Relaxed structures: amorphous SiO2/HfO2 with an oxide layer of 75% Ag and 25% Ac

Each slab has the added oxide between SiO2 below and HfO2 above. Learned potentials melted, quenched and relaxed it. DFT then relaxed only its middle, for up to 12 steps.

A slab (Ac2Ag6Hf24O102Si24), relaxed in r2SCAN:
158
Lattice="10.5 0 0 0 10.5 0 0 0 29" pbc="T T F"
O 0.8 4.905 5.288
O 2.121 7.28 5.272
O 0.813 2.128 5.633
O 10.127 7.461 5.643
O 3.674 9.359 5.577
O 4.831 1.484 5.682
O 3.021 3.514 5.749
Si 0.868 6.426 5.856
O 6.137 9.443 5.912
Si 1.425 3.586 6.037
O 0.05 10.174 6.046
Si 3.241 7.932 6.244
Si 4.831 10.38 6.156
Si 4.372 2.923 6.437
O 5.405 4.219 6.422
O 4.287 6.705 6.428
Si 9.913 8.779 6.597
O 6.742 6.724 6.665
Si 0.687 0.964 6.783
O 8.355 8.876 6.827
Si 6.857 8.357 6.909
Si 5.452 5.758 7.035
O 2.126 0.716 7.526
O 1.055 6.288 7.474
O 1.073 3.748 7.612
O 4.603 10.493 7.748
O 2.691 8.242 7.761
O 10.264 1.556 8.007
O 4.023 2.496 7.98
O 0.096 8.623 8.059
Si 3.498 0.993 8.378
Si 1.317 7.613 8.364
O 6.269 8.581 8.395
O 5.309 5.519 8.642
Si 0.381 2.865 8.766
O 9.863 3.905 9.546
O 7.531 4.903 9.718
O 1.439 2.319 9.829
O 3.552 0.689 9.949
Ag 3.274 3.762 9.929
O 1.666 7.2 9.866
Si 6.498 8.445 9.985
Si 6.029 5.412 10.112
O 8.068 8.795 10.292
Si 8.984 4.952 10.423
O 9.5 6.534 10.413
Ag 0.678 0.487 10.615
O 6.178 6.981 10.593
O 5.464 9.472 10.667
Si 9.223 7.992 11.1
O 0.181 8.835 11.098
Si 4.068 10.137 11.079
Si 1.634 8.024 11.247
O 2.844 9.082 11.297
O 2.847 4.979 11.585
Ag 5.166 4.025 11.905
O 8.79 4.606 11.989
O 4.274 0.409 12.442
O 1.657 7.094 12.554
O 8.823 7.97 12.632
Si 1.988 5.456 12.807
O 0.589 4.689 13.086
Si 9.511 4.703 13.47
O 5.174 2.625 13.588
Si 4.848 1.061 13.804
O 2.834 5.449 14.192
Si 9.155 7.711 14.21
O 9.194 6.08 14.292
O 8.893 3.522 14.356
O 6.173 0.419 14.456
Ag 3.228 8.09 14.478
O 0.012 8.437 14.718
O 2.275 2.877 14.778
O 3.699 0.73 14.929
Ag 9.89 1.706 15.107
O 7.942 8.294 15.06
Si 2.785 4.321 15.414
Ac 6.734 3.037 15.533
Si 2.491 1.519 15.638
O 5.033 8.56 15.631
O 1.18 0.532 15.796
O 4.318 4.283 15.949
Hf 6.698 9.552 15.922
O 8.057 0.809 16.212
O 1.603 4.758 16.411
Hf 0.775 8.958 16.495
O 2.056 7.49 16.614
Ac 4.818 6.553 17.055
O 2.788 1.962 17.184
O 10.026 7.57 17.612
O 6.938 7.785 17.633
O 6.833 5.038 17.677
O 6.635 2.407 17.835
O 2.418 9.848 17.8
Hf 1.159 6.082 17.876
O 10.166 10.094 17.905
O 6.459 10.237 17.891
O 9.996 2.145 17.985
O 9.866 4.995 17.953
Hf 8.193 1.117 18.238
Hf 1.219 1.062 18.279
Ag 4.578 1.098 18.311
Hf 8.319 6.358 18.254
O 3.045 5.598 18.36
O 4.675 7.904 19.178
O 4.645 2.791 19.443
Hf 6.543 3.806 19.381
O 1.317 7.794 19.445
Hf 6.484 8.9 19.407
O 1.467 2.651 19.492
Hf 10.026 3.654 19.465
Hf 3.04 4.04 19.547
Hf 2.987 8.946 19.512
Hf 10.039 8.857 19.534
O 8.238 2.614 19.727
O 8.325 7.765 19.741
O 1.119 5.095 19.907
O 8.208 5.143 19.927
O 8.27 10.305 19.854
O 4.899 5.053 19.99
O 4.729 10.28 19.979
O 1.223 10.395 19.994
O 10.004 3.947 21.592
O 3.005 3.951 21.588
O 6.503 3.953 21.59
O 3.005 9.199 21.604
O 6.503 9.2 21.604
O 10.004 9.196 21.602
O 3.005 1.225 21.791
O 6.507 1.225 21.794
O 10.005 1.22 21.796
O 3.004 6.477 21.789
O 6.51 6.477 21.794
O 10.007 6.475 21.79
Hf 1.256 0.11 22.087
Hf 4.755 0.112 22.087
Hf 8.254 0.11 22.089
Hf 1.255 5.362 22.074
Hf 4.756 5.365 22.074
Hf 8.257 5.363 22.077
Hf 3.006 2.701 23.173
Hf 6.506 2.701 23.174
Hf 10.006 2.696 23.176
Hf 3.006 7.944 23.183
Hf 6.507 7.946 23.185
Hf 10.007 7.943 23.183
O 1.258 3.991 23.545
O 4.752 3.993 23.545
O 8.251 3.989 23.547
O 1.256 1.553 23.606
O 4.756 1.554 23.604
O 8.256 1.551 23.609
O 1.255 6.797 23.605
O 4.755 6.798 23.603
O 8.261 6.796 23.608
O 1.256 9.238 23.559
O 4.754 9.238 23.559
O 8.251 9.237 23.561

A slab (Ac2Ag6Hf24O102Si24), relaxed in r2SCAN:
158
Lattice="10.5 0 0 0 10.5 0 0 0 29" pbc="T T F"
O 8.537 1.519 5.346
O 7.318 6.586 5.449
O 7.627 9.33 5.383
O 8.149 4.062 5.621
O 9.685 7.836 5.579
O 0.241 3.421 5.689
O 1.026 5.926 5.853
Si 9.214 2.897 6.006
O 5.529 4.662 5.993
Si 8.112 7.9 6.013
Si 7.677 0.293 6.077
O 2.837 4.144 6.241
Si 7.079 5.138 6.183
Si 0.442 7.311 6.431
O 6.146 0.677 6.511
Si 1.261 4.443 6.49
O 1.574 8.473 6.697
Si 4.309 4.074 6.919
O 4.557 2.524 7.231
O 8.451 0.153 7.495
O 9.367 2.627 7.604
O 7.882 7.853 7.634
Si 5.653 1.527 7.83
O 7.405 5.312 7.775
O 10.353 6.924 7.882
O 3.285 7.091 7.995
O 0.984 4.418 8.11
Si 2.449 8.462 8.081
Si 8.473 1.536 8.364
O 7.002 2.208 8.433
O 4.376 4.827 8.354
O 3.362 9.729 8.429
Si 7.291 6.694 8.623
O 5.745 7.101 8.771
O 2.275 1.901 8.906
Si 4.351 6.326 8.93
O 4.879 0.983 9.147
Si 3.296 0.637 9.286
Si 1.504 3.352 9.323
Si 10.475 7.662 9.345
O 1.38 8.42 9.268
O 8.974 0.963 9.795
O 9.393 8.809 9.791
O 7.872 6.374 10.076
O 0.153 3.027 10.155
O 2.488 4.108 10.383
O 3.956 6.526 10.469
O 10.421 6.538 10.51
Si 9.519 10.192 10.649
O 3.076 0.185 10.834
O 0.571 10.374 11.042
Si 9.011 6.176 11.244
O 9.034 4.56 11.595
O 2.18 8.258 11.597
Si 10.179 3.366 11.675
Si 3.349 7.171 11.848
Si 1.919 9.854 11.752
Ag 6.713 3.602 11.858
Si 2.479 4.348 12.019
O 8.744 10.119 12.088
O 6.79 1.301 12.252
O 9.423 2.125 12.317
O 1.021 3.762 12.508
O 2.624 5.885 12.501
O 8.587 7.074 12.492
O 3.761 3.558 12.654
O 4.534 7.934 12.659
Si 8.295 1.038 12.835
Ag 6.567 7.456 12.786
Ac 4.717 0.069 12.968
O 2.249 10.245 13.245
Ag 10.056 8.374 13.856
Si 4.284 3.297 14.225
O 5.933 3.342 14.175
O 8.351 1.108 14.435
O 3.852 1.763 14.496
O 0.563 5.917 14.527
O 5.878 0.167 15.079
Ag 7.191 8.832 15.148
Ag 1.325 3.721 15.319
O 3.707 4.3 15.316
Hf 6.7 1.96 15.408
O 9.079 4.328 15.525
Si 9.817 5.77 15.541
O 8.99 7.207 15.549
Ag 1.712 7.409 15.503
Ac 3.696 0.444 16.726
O 5.31 2.483 16.95
O 2.425 8.787 16.983
O 7.833 2.134 17.099
O 2.457 2.55 17.099
O 10.376 5.715 17.17
O 2.555 5.821 17.28
O 5.112 8.933 17.268
O 7.811 9.345 17.274
O 10.291 2.205 17.428
O 5.098 5.806 17.382
O 10.283 9.305 17.394
Hf 3.761 4.12 17.459
O 7.931 5.768 17.508
Hf 9.015 3.946 17.616
Hf 8.939 7.595 17.701
Hf 9.098 0.487 17.792
Hf 3.826 7.425 17.786
O 2.229 0.445 18.726
Hf 6.328 2.221 18.809
Hf 1.283 2.264 18.805
Hf 1.222 9.214 18.816
Hf 6.356 9.313 18.823
Hf 1.209 5.734 18.869
Hf 6.452 5.717 18.866
O 7.551 3.857 19.011
O 7.598 0.557 19.115
O 2.36 4.053 19.074
O 7.51 7.594 19.11
O 5.072 0.541 19.176
O 5.029 3.926 19.216
O 10.289 7.432 19.243
O 2.344 7.501 19.216
O 10.308 4.094 19.25
O 10.309 0.487 19.37
O 5.057 7.487 19.38
O 0.949 2.245 20.975
O 6.197 2.249 20.955
O 0.948 5.749 20.978
O 6.195 5.754 20.957
O 0.949 9.252 20.977
O 6.194 9.26 20.953
O 8.922 2.246 21.163
O 3.668 2.252 21.159
O 3.665 5.753 21.155
O 8.922 5.75 21.165
O 8.922 9.249 21.161
O 3.665 9.253 21.157
Hf 4.785 0.503 21.438
Hf 4.784 4.003 21.438
Hf 4.782 7.504 21.436
Hf 10.04 0.498 21.457
Hf 10.037 3.998 21.46
Hf 10.038 7.501 21.46
Hf 7.445 2.248 22.544
Hf 7.445 5.751 22.544
Hf 7.445 9.252 22.542
Hf 2.204 2.249 22.557
Hf 2.204 5.75 22.558
Hf 2.204 9.251 22.558
O 0.909 0.502 22.935
O 6.153 0.507 22.914
O 0.907 4 22.934
O 6.152 4.005 22.911
O 0.908 7.502 22.935
O 6.152 7.51 22.907
O 3.353 0.499 22.975
O 8.595 0.497 22.976
O 3.351 4.002 22.973
O 8.591 3.998 22.975
O 3.352 7.5 22.974
O 8.592 7.501 22.977

A slab (Ac2Ag6Hf24O102Si24), relaxed in r2SCAN:
158
Lattice="10.5 0 0 0 10.5 0 0 0 29" pbc="T T F"
O 8.62 4.161 5.239
O 5.714 4.137 5.431
O 0.747 5.16 5.396
O 2.702 7.331 5.524
O 5.277 7.773 5.71
O 7.341 6.293 5.848
O 3.892 2.138 5.858
Si 7.195 4.681 5.909
O 3.81 9.864 6.036
Si 10.064 4.243 6.058
O 3.202 4.806 6.147
Si 2.022 5.938 6.113
Si 4.367 3.67 6.281
Si 3.845 8.242 6.278
O 0.061 2.708 6.407
O 7.486 8.92 6.496
Si 6.628 7.547 6.564
O 9.301 0.423 6.677
Si 3.911 0.792 6.816
Si 8.727 9.537 7.328
O 7.202 4.192 7.447
O 9.757 8.275 7.41
Si 9.943 1.676 7.531
O 9.688 4.899 7.509
O 1.394 6.51 7.496
O 2.667 0.768 7.827
O 5.21 1.019 7.812
O 4.679 3.568 7.87
O 3.847 7.892 7.882
O 6.277 7.185 8.131
Si 0.535 7.675 8.216
Si 8.517 4.153 8.366
O 8.979 2.593 8.483
O 1.433 8.998 8.46
O 0.371 0.977 8.663
Si 5.148 2.332 8.799
O 8.257 10.079 8.778
Si 1.675 0.043 8.864
Si 4.896 7.31 8.989
O 6.579 2.619 9.557
O 10.463 7.011 9.556
O 8.297 5.044 9.698
O 4.371 5.984 9.771
O 4.099 2.174 10.032
O 5.054 8.428 10.117
Si 8.436 10.1 10.384
O 1.952 10.368 10.463
O 1.932 5.637 10.749
O 9.928 9.719 10.807
Si 0.626 6.558 10.945
O 8.085 1.031 11.015
Si 7.255 2.393 11.04
O 7.383 9.082 11.064
O 5.192 0.196 11.216
Si 3.527 5.68 11.162
Si 8.53 5.027 11.303
Si 5.79 9.219 11.289
Si 4.588 1.674 11.506
Si 0.897 9.581 11.466
O 8.358 3.441 11.607
O 10.011 5.611 11.679
O 1.043 7.945 11.684
O 5.964 2.439 12.036
O 3.849 4.391 12.029
O 3.671 6.986 12.125
O 7.452 5.809 12.208
Ag 1.702 3.437 12.602
O 3.512 1.732 12.668
O 5.472 8.712 12.791
O 1.094 10.199 12.917
Si 4.545 7.501 13.371
Si 7.065 5.748 13.817
O 5.513 6.311 13.908
Ag 10.478 8.894 14.15
Ac 3.157 0.006 14.396
Ac 4.424 3.624 14.431
O 6.83 4.25 14.369
O 3.664 8.098 14.553
O 8.073 6.624 14.684
O 1.903 3.086 14.893
Ag 8.098 2.672 14.954
O 4.844 1.437 15.326
O 9.76 1.464 15.495
O 9.913 4.776 15.963
O 9.792 8.39 16.039
Hf 0.423 3.074 16.128
O 1.689 0.004 16.289
Ag 6.455 0.588 16.312
Hf 9.06 6.499 16.466
Ag 4.879 7.613 16.453
O 4.341 5.336 16.644
Hf 10.045 10.335 16.675
O 7.263 6.346 17.432
O 8.094 10.129 17.422
O 7.382 3.483 17.709
O 0.377 1.659 17.829
O 1.351 4.01 17.777
Hf 5.958 4.888 17.926
O 3.975 9.21 17.878
O 4.366 3.41 18.083
Hf 2.342 10.303 18.177
Hf 2.992 5.068 18.27
O 0.562 9.413 18.266
O 9.943 6.712 18.359
O 2.295 6.837 18.923
O 4.787 6.123 19.121
O 2.701 1.418 19.303
O 6.233 1.222 19.419
Hf 0.862 2.797 19.399
Hf 7.711 10.103 19.354
Hf 7.843 2.771 19.489
Hf 0.532 7.852 19.475
Hf 4.194 8.003 19.508
O 8.911 1.136 19.581
Hf 4.548 2.272 19.631
Ag 7.85 6.804 19.631
O 9.603 3.757 19.95
O 6.041 3.847 19.998
O 2.538 3.955 20.013
O 5.963 9.001 19.977
O 2.47 9.124 20.024
O 9.296 8.972 20.067
O 4.22 2.603 21.649
O 0.722 2.597 21.651
O 7.729 2.597 21.651
O 0.725 7.846 21.659
O 7.733 7.846 21.66
O 4.224 7.851 21.657
O 4.225 5.129 21.844
O 7.725 5.126 21.849
O 4.222 10.376 21.849
O 0.723 5.125 21.852
O 0.721 10.374 21.854
O 7.725 10.373 21.853
Hf 2.474 4.014 22.133
Hf 5.974 4.016 22.132
Hf 9.474 4.012 22.137
Hf 2.471 9.263 22.141
Hf 5.972 9.264 22.141
Hf 9.474 9.261 22.145
Hf 7.723 1.349 23.237
Hf 0.722 1.352 23.239
Hf 4.221 1.352 23.233
Hf 0.725 6.597 23.243
Hf 4.226 6.599 23.239
Hf 7.727 6.596 23.242
O 2.471 2.647 23.608
O 5.971 2.646 23.603
O 9.472 2.646 23.613
O 2.473 7.895 23.615
O 5.976 7.894 23.613
O 9.477 7.893 23.622
O 2.473 0.206 23.663
O 5.97 0.206 23.661
O 9.471 0.204 23.667
O 2.478 5.452 23.661
O 5.975 5.452 23.66
O 9.474 5.451 23.665

A slab (Ac2Ag6Hf24O102Si24), relaxed in r2SCAN:
158
Lattice="10.5 0 0 0 10.5 0 0 0 29" pbc="T T F"
O 6.755 5.609 5.384
O 3.919 6.022 5.374
O 9.316 6.219 5.391
O 10.026 8.776 5.39
O 8.464 3.611 5.558
O 1.366 6.71 5.557
O 8.96 0.891 5.773
Si 8.218 5.173 5.957
Si 10.4 7.28 5.958
O 2.693 2.35 6.071
O 5.055 3.831 6.125
Si 5.292 5.45 6.057
O 0.951 0.298 6.238
Si 9.948 10.167 6.241
Si 2.692 6.386 6.408
Si 8.991 2.382 6.477
Si 4.161 2.634 6.743
O 0.071 2.704 6.75
O 4.995 1.237 6.765
Si 1.38 1.749 6.836
O 3.12 7.67 7.302
O 5.401 6.365 7.424
O 5.299 9.043 7.376
O 2.547 5.173 7.501
O 8.339 5.241 7.576
O 10.437 7.407 7.589
O 9.418 9.768 7.739
O 8.08 2.36 7.831
Si 5.199 0.071 7.891
Si 4.609 7.704 7.959
O 3.86 3.095 8.265
O 1.715 1.569 8.4
O 6.625 0.3 8.599
Si 9.597 8.398 8.589
Si 3.162 4.442 8.829
O 3.906 0.121 8.87
O 8.208 7.57 8.858
Si 8.342 5.941 9.017
Si 7.533 1.541 9.101
Si 2.455 0.594 9.488
O 4.383 5.17 9.633
O 4.628 7.717 9.584
O 9.777 5.796 9.823
O 8.766 0.96 9.938
O 7.188 5.375 9.935
O 2.037 4.371 9.996
O 1.387 9.952 10.01
O 6.726 2.579 10.053
O 10.185 8.283 10.127
Ag 10.075 3.656 10.39
Si 4.523 6.462 10.607
O 2.825 1.374 10.853
Si 10.097 6.757 11.263
O 3.105 6.444 11.443
Si 0.474 9.434 11.384
Si 9.109 1.133 11.541
Si 2.149 5.084 11.478
Si 7.22 5.684 11.539
Si 6.7 2.751 11.674
O 5.753 6.416 11.68
O 10.272 2.148 11.819
O 0.671 5.581 11.866
O 8.56 6.557 11.913
O 9.544 10.104 11.904
O 5.147 2.651 12.075
Si 2.905 0.455 12.202
O 7.24 4.207 12.203
O 0.414 7.946 12.213
O 3.918 9.739 12.197
O 7.65 1.551 12.258
O 2.847 4.089 12.534
O 1.49 10.184 12.53
Ag 5.919 9.405 12.698
Si 3.964 3.035 13.111
O 3.189 1.6 13.36
O 7.07 8.226 14.012
Ac 2.48 8.102 14.115
O 4.607 3.625 14.442
O 4.362 6.509 14.819
O 4.176 9.235 15.144
Ag 4.518 0.941 15.346
Ag 1.635 1.224 15.353
Hf 5.671 7.942 15.414
Ac 8.842 8.955 15.37
O 0.981 9.573 15.586
Hf 3.472 4.8 15.712
O 2.313 3.259 15.82
O 1.933 6.18 16.016
O 6.775 9.668 16.271
O 7.203 6.886 16.413
Ag 6.146 2.698 16.927
O 9.592 0.282 17.332
Ag 0.754 2.721 17.432
O 4.631 4.776 17.378
O 10.049 7.908 17.488
O 4.613 0.914 17.6
O 10.283 4.831 17.611
Hf 0.837 9.743 17.604
O 5.143 7.907 17.685
Hf 1.017 6.388 17.777
Hf 6.387 5.973 17.929
O 7.425 4.252 18
Hf 6.092 10.08 18.062
O 2.127 8.26 18.171
O 7.151 1.254 18.45
O 1.908 0.534 18.51
O 2.558 5.978 19.018
Hf 8.898 0.817 19.141
O 2.486 2.978 19.065
Hf 9.039 4.572 19.11
Hf 3.56 1.25 19.244
Hf 3.785 7.799 19.172
O 7.65 9.393 19.197
Hf 3.794 4.368 19.275
O 7.785 6.387 19.283
Hf 9.021 7.962 19.302
O 9.725 2.669 19.567
O 4.659 9.704 19.649
O 5.053 6.173 19.69
O 10.316 6.296 19.714
O 10.255 9.656 19.672
O 4.972 2.759 19.76
O 3.769 0.956 21.354
O 9.019 0.961 21.352
O 3.772 4.456 21.355
O 9.022 4.462 21.353
O 3.774 7.961 21.357
O 9.026 7.954 21.355
O 1.044 0.955 21.548
O 1.047 4.456 21.55
O 6.297 4.457 21.549
O 1.052 7.955 21.548
O 6.293 0.957 21.551
O 6.299 7.954 21.55
Hf 5.179 2.707 21.838
Hf 10.43 2.706 21.835
Hf 5.183 6.206 21.839
Hf 10.432 6.207 21.838
Hf 5.18 9.705 21.839
Hf 10.432 9.704 21.835
Hf 2.515 0.955 22.937
Hf 7.764 0.956 22.936
Hf 2.515 4.454 22.938
Hf 7.767 4.457 22.938
Hf 2.518 7.955 22.94
Hf 7.769 7.955 22.938
O 3.806 2.705 23.307
O 9.057 2.709 23.304
O 3.809 6.204 23.308
O 9.06 6.206 23.31
O 3.809 9.707 23.312
O 9.059 9.708 23.303
O 1.366 2.704 23.364
O 6.616 2.708 23.365
O 1.368 6.206 23.368
O 6.62 6.206 23.367
O 1.367 9.704 23.364
O 6.618 9.705 23.365

A slab (Ac2Ag6Hf24O102Si24), relaxed in r2SCAN:
158
Lattice="10.5 0 0 0 10.5 0 0 0 29" pbc="T T F"
O 10.09 9.16 5.313
O 9.346 1.275 5.397
O 10.116 6.56 5.382
O 9.196 4.045 5.528
O 2.081 8.043 5.622
Si 0.441 7.893 5.894
O 7.469 5.895 6.063
Si 9.2 10.285 6.088
Si 9.087 5.543 6.173
O 4.703 9.292 6.212
O 7.614 9.796 6.185
Si 9.341 2.633 6.317
O 5.853 1.203 6.379
O 4.55 5.86 6.369
Si 3.198 8.731 6.694
Si 6.062 10.117 6.724
O 5.995 3.833 6.84
Si 6.083 5.442 6.836
O 0.166 2.857 7.22
Si 6.465 2.39 7.322
O 8.076 2.392 7.297
O 2.293 9.936 7.288
O 0.282 7.858 7.535
O 10.027 10.475 7.494
O 1.754 5.787 7.637
Si 3.392 6.002 7.57
O 9.614 5.577 7.75
O 3.493 7.612 7.847
Si 1.002 10.329 8.188
O 6.267 6.156 8.279
Si 0.398 6.431 8.346
O 6.15 9.936 8.34
O 3.85 4.76 8.54
O 1.461 1.271 8.769
O 6.029 2.026 8.839
Si 0.568 2.601 8.762
O 1.506 3.76 9.395
Si 6.27 0.575 9.491
O 9.715 2.4 9.637
O 1.011 9.472 9.602
Si 3.072 3.996 9.816
Si 6.554 6.447 9.82
O 0.237 6.526 9.92
O 8.069 7.025 10.022
O 7.761 0.509 10.15
O 3.723 2.579 10.218
O 5.491 7.502 10.399
O 5.156 0.438 10.648
O 6.453 5.013 10.595
Si 8.822 1.669 10.755
Si 9.367 6.415 10.798
O 3.111 8.509 10.925
Si 1.841 9.527 11.008
O 9.034 4.868 11.145
O 3.122 4.889 11.164
O 2.518 0.48 11.298
Si 3.905 1.35 11.277
O 7.638 2.704 11.336
Si 7.565 4.301 11.535
Si 4.517 8.027 11.592
O 9.512 1.007 11.994
O 9.61 7.177 12.157
O 0.857 9.138 12.255
O 4.146 6.805 12.579
O 5.276 9.057 12.565
Si 3.41 5.387 12.68
O 4.341 1.732 12.761
Ac 7.095 0.25 12.934
O 7.221 4.7 13.057
Si 10.21 8.325 13.121
O 4.55 4.513 13.517
O 2.079 5.477 13.549
O 8.908 9.189 13.583
Ag 0.307 0.737 13.992
Ag 3.726 9.634 13.957
Si 6.043 4.84 14.184
O 0.311 7.609 14.408
Ag 7.631 7.724 14.508
O 8.449 1.576 14.572
Ag 9.533 3.336 14.682
O 6.169 6.269 14.911
O 5.868 0.719 15.038
O 2.255 0.21 15.091
Ac 3.795 2.249 15.153
O 6.235 3.648 15.268
Hf 1.322 6.135 15.306
Ag 4.435 7.265 15.532
O 10.052 5.085 15.669
Hf 7.151 1.869 16.011
O 2.443 4.403 16.023
O 2.454 7.746 15.976
Ag 5.972 9.422 16.752
Hf 2.418 9.673 16.867
O 5.221 2.561 17.288
O 3.991 0.22 17.36
O 7.612 0.58 17.419
O 0.843 6.05 17.546
O 0.956 0.24 17.566
Hf 9.549 4.747 17.599
O 7.726 5.784 17.625
O 8.025 3.209 17.674
O 4.332 5.421 17.824
Hf 2.35 4.516 17.978
Hf 6.142 4.32 18.078
O 0.443 3.392 18.19
O 5.992 8.033 18.55
O 2.844 2.783 18.724
O 2.57 8.197 18.658
O 9.513 8.164 18.856
Hf 0.993 1.533 19.04
Hf 4.448 1.478 18.973
Hf 7.727 1.584 19.112
Hf 4.312 7.02 19.099
Hf 7.788 7.152 19.103
Hf 0.758 7.266 19.173
O 6.132 3.011 19.517
O 9.605 5.691 19.518
O 6.106 0.42 19.617
O 9.598 0.917 19.585
O 2.501 5.799 19.62
O 6.098 5.753 19.641
O 2.652 0.493 19.672
O 0.841 1.691 21.234
O 4.353 1.686 21.238
O 7.852 1.69 21.236
O 0.836 6.939 21.231
O 4.352 6.936 21.233
O 7.84 6.941 21.234
O 0.841 4.415 21.425
O 4.344 4.41 21.422
O 7.842 4.414 21.427
O 0.847 9.665 21.42
O 4.349 9.662 21.426
O 7.848 9.664 21.431
Hf 2.598 0.281 21.717
Hf 6.1 0.281 21.72
Hf 9.597 0.285 21.718
Hf 2.593 5.529 21.712
Hf 6.093 5.532 21.717
Hf 9.591 5.533 21.715
Hf 0.842 2.948 22.816
Hf 4.345 2.948 22.817
Hf 7.844 2.948 22.817
Hf 0.844 8.199 22.811
Hf 4.346 8.195 22.814
Hf 7.846 8.195 22.818
O 2.595 1.656 23.185
O 6.101 1.657 23.189
O 9.598 1.657 23.191
O 2.594 4.097 23.242
O 6.09 4.099 23.246
O 9.592 4.099 23.244
O 2.594 6.906 23.177
O 6.095 6.906 23.19
O 9.591 6.907 23.186
O 2.595 9.346 23.242
O 6.095 9.347 23.248
O 9.6 9.348 23.244

A slab (Ac2Ag6Hf24O102Si24), relaxed in r2SCAN:
158
Lattice="10.5 0 0 0 10.5 0 0 0 29" pbc="T T F"
O 8.869 8.301 5.385
O 10.175 5.834 5.506
O 0.759 0.532 5.642
O 6.502 7.397 5.632
O 6.655 10.052 5.635
O 0.396 3.266 5.688
O 6.299 2.237 5.771
O 8.28 4 5.786
O 0.887 8.255 5.947
Si 7.415 8.677 6.029
Si 10.03 7.358 6.073
Si 9.808 4.388 6.181
O 5.803 4.938 6.184
Si 6.811 3.659 6.378
Si 0.844 1.93 6.493
Si 6.358 0.833 6.616
Si 0.954 9.727 6.628
Si 6.037 6.415 6.827
O 2.39 1.992 7.056
O 4.859 0.7 7.332
O 2.43 9.941 7.296
O 7.738 0.859 7.515
O 4.779 7.23 7.469
O 9.678 7.114 7.636
O 10.222 1.77 7.693
O 7.6 8.695 7.672
O 10.159 9.803 7.65
Si 3.263 0.778 7.766
O 9.866 4.404 7.795
O 6.827 3.411 7.974
O 7.197 6.24 7.986
Si 9.21 0.554 8.162
Si 8.287 7.394 8.404
O 2.878 5.903 8.537
O 4.265 3.652 8.793
Si 3.914 7.117 8.812
Si 5.831 3.401 9.217
O 1.555 3.738 9.182
Si 0.102 4.482 9.206
Si 2.979 4.49 9.34
O 3.123 0.945 9.391
O 3.044 8.355 9.389
O 0.43 6.01 9.601
O 8.916 0.289 9.719
O 5.963 1.954 9.904
O 4.896 6.704 10.049
O 8.726 7.452 9.96
O 6.376 4.472 10.304
O 9.594 3.984 10.382
Si 10.173 7.014 10.614
O 3.284 4.817 10.919
O 0.775 8.155 10.865
Si 2.376 8.388 10.882
Si 2.972 0.847 11.012
Si 8.73 0.261 11.342
Si 4.177 6.102 11.392
Si 5.893 1.564 11.471
O 2.478 9.874 11.458
O 1.878 1.887 11.618
O 4.431 0.947 11.709
O 7.177 0.641 11.762
O 9.748 1.425 11.818
O 3.147 7.295 11.834
Si 6.424 4.417 11.921
Si 9.499 4.555 11.914
O 9.932 6.133 11.962
O 9.091 9.397 12.079
O 5.955 2.931 12.375
O 7.951 4.587 12.43
O 5.353 5.574 12.4
Si 0.541 2.039 12.567
O 0.003 3.621 12.791
Ag 7.776 8.348 13.37
Ag 0.492 9.455 13.414
O 0.726 1.462 14.038
O 3.965 1.518 14.739
O 3.414 6.53 14.711
O 6.933 6.83 14.673
O 10.106 7.77 15.024
O 2.031 8.971 15.008
O 5.029 9.215 14.996
Ag 6.007 2.654 15.096
O 10.328 5.329 15.192
Hf 1.484 6.733 15.355
Hf 5.066 7.254 15.428
Ag 3.09 3.262 15.494
Ac 9.972 2.934 15.612
O 7.665 4.043 15.623
Hf 8.691 6.448 15.635
Ag 6.875 10.356 15.622
Hf 3.44 10.382 15.653
O 8.677 0.897 16.21
O 2.073 4.839 16.438
Ac 10.231 9.531 16.734
O 5.368 5.583 16.942
O 1.897 0.342 17.034
O 8.277 7.974 16.994
O 1.457 7.391 17.18
O 4.677 0.327 17.331
O 4.63 7.936 17.262
Hf 6.886 4.431 17.416
O 8.58 5.554 17.552
O 0.549 2.761 17.953
O 6.364 2.735 18.195
Hf 1.796 4.302 18.281
Ag 8.342 1.137 18.527
Hf 1.561 1.196 18.792
O 3.113 2.741 18.766
Hf 4.86 6.483 18.811
Hf 8.234 7.149 18.834
Hf 4.861 9.326 18.758
Hf 4.87 1.711 18.908
Hf 1.361 7.372 19.146
O 6.383 7.964 19.127
O 10.02 8.084 19.065
O 0.43 5.493 19.161
O 10.456 0.188 19.271
O 3.216 5.405 19.326
O 6.658 5.432 19.308
O 3.345 0.187 19.447
O 6.296 0.177 19.379
O 3.374 8.012 19.365
O 1.483 1.401 21.01
O 4.987 1.397 21.01
O 8.491 1.401 21.014
O 4.989 6.647 21.019
O 8.494 6.649 21.018
O 1.487 6.652 21.022
O 1.49 4.125 21.218
O 4.986 4.121 21.208
O 8.492 4.123 21.213
O 1.491 9.372 21.21
O 4.992 9.37 21.204
O 8.495 9.372 21.208
Hf 3.239 5.239 21.506
Hf 6.739 5.238 21.499
Hf 10.241 5.241 21.506
Hf 3.241 10.487 21.49
Hf 6.743 10.488 21.493
Hf 10.242 10.491 21.496
Hf 1.488 2.649 22.6
Hf 4.987 2.649 22.595
Hf 8.489 2.652 22.6
Hf 1.491 7.905 22.605
Hf 4.992 7.903 22.6
Hf 8.493 7.904 22.601
O 3.237 1.356 22.961
O 6.738 1.357 22.966
O 10.239 1.359 22.971
O 3.241 3.798 23.033
O 6.735 3.798 23.023
O 10.238 3.8 23.032
O 3.241 6.61 22.976
O 6.744 6.608 22.971
O 10.24 6.611 22.98
O 6.742 9.05 23.021
O 3.244 9.053 23.023
O 10.242 9.055 23.028
